Relaxed surfaces of YTlTe2 (R-3m)

Miller indices refer to the conventional cell with roughly a = 4.4 Å, c = 24.2 Å. A slab's termination, or an adsorbate's site, needn't be the most stable one. Unless it was free, the lattice is the bulk crystal's, which may come from another functional.

A (0001) slab (8 Te, 4 Tl and 4 Y atoms), relaxed in r2SCAN+rVV10:
16
Lattice="4.414 0 0 0 7.6453 0 0 0 31.4727" pbc="T T F"
Tl 0 0.058 8.024
Te 0 2.581 9.939
Te 2.207 6.349 9.934
Y 2.207 1.294 11.654
Y 0 5.078 11.719
Te 0 7.643 13.419
Te 2.207 3.826 13.452
Tl 2.207 6.405 15.706
Tl 0 2.515 15.767
Te 0 5.094 18.021
Te 2.207 1.276 18.054
Y 2.207 3.842 19.754
Y 0 7.625 19.819
Te 0 2.57 21.539
Te 2.207 6.339 21.534
Tl 2.207 1.216 23.448

A (0001) slab (4 Te, 2 Tl and 2 Y atoms), relaxed in r2SCAN+rVV10 with the first 3 atoms held:
8
Lattice="4.414 0 0 -2.207 3.8227 0 0 0 29.1752" pbc="T T F"
Y 2.207 1.274 11.693
Te 0 0 13.439
Tl 0 2.548 15.736
Tl 0 0 7.767
Te 0 2.548 9.83
Te 2.207 1.274 17.73
Y 0 0 19.63
Te 0 2.548 21.21

A (10-17) slab (24 Te, 12 Tl and 12 Y atoms), relaxed in r2SCAN+rVV10:
48
Lattice="8.8281 0 0 -2.207 12.0394 0 0 0 30.7051" pbc="T T F"
Tl -0.002 7.786 7.884
Te 2.209 5.546 8.506
Te 6.623 5.539 8.504
Y 0.006 3.529 9.224
Y 4.411 3.51 9.205
Te 2.213 1.429 9.291
Te 6.618 1.436 9.303
Tl 2.236 11.072 10.21
Tl 6.594 11.065 10.243
Te 4.415 8.5 11.038
Te 0 8.506 11.056
Y 2.226 6.425 11.484
Y 6.604 6.422 11.481
Te 4.414 4.285 12.043
Te 0.002 4.308 12.06
Tl 2.199 1.763 12.678
Tl 6.63 1.769 12.691
Te 2.202 11.319 13.603
Te 6.627 11.319 13.62
Y 4.418 9.192 14.036
Y -0.003 9.197 14.092
Te 2.206 7.093 14.499
Te 6.623 7.089 14.498
Tl 0.004 4.609 15.355
Tl 4.41 4.599 15.35
Te 2.208 2.114 16.206
Te 6.619 2.118 16.207
Y 4.417 0.011 16.613
Y 8.824 0.016 16.669
Te 0.005 9.928 17.103
Te 4.408 9.928 17.085
Tl 2.215 7.444 18.027
Tl 6.612 7.438 18.014
Te 4.412 4.899 18.646
Te 0 4.922 18.662
Y 2.188 2.783 19.221
Y 6.638 2.785 19.224
Te 4.414 0.701 19.649
Te -0.001 0.707 19.667
Tl -0.029 10.174 20.496
Tl 4.442 10.182 20.462
Te 2.201 7.779 21.414
Te 6.624 7.771 21.402
Y 0.003 5.698 21.5
Y 4.408 5.678 21.481
Te 2.205 3.662 22.2
Te 6.619 3.668 22.201
Tl 4.416 1.422 22.821

A (10-14) slab (10 Te, 5 Tl and 5 Y atoms), relaxed in r2SCAN+rVV10:
20
Lattice="4.414 0 0 0 9.5586 0 0 0 28.5298" pbc="T T F"
Te 0 5.36 7.617
Tl 2.207 2.717 7.773
Te 0 9.554 7.884
Y 2.207 7.402 8.051
Tl 0 4.857 10.93
Y 0 0.079 10.982
Te 2.207 7.449 10.996
Te 2.207 2.219 11.132
Te 0 9.459 14.068
Y 2.207 2.038 14.265
Tl 2.207 6.818 14.265
Te 0 4.176 14.461
Te 2.207 1.858 17.398
Y 0 3.998 17.548
Te 2.207 6.186 17.534
Tl 0 8.778 17.6
Y 2.207 6.233 20.479
Te 0 4.081 20.646
Tl 2.207 1.36 20.757
Te 0 8.275 20.913
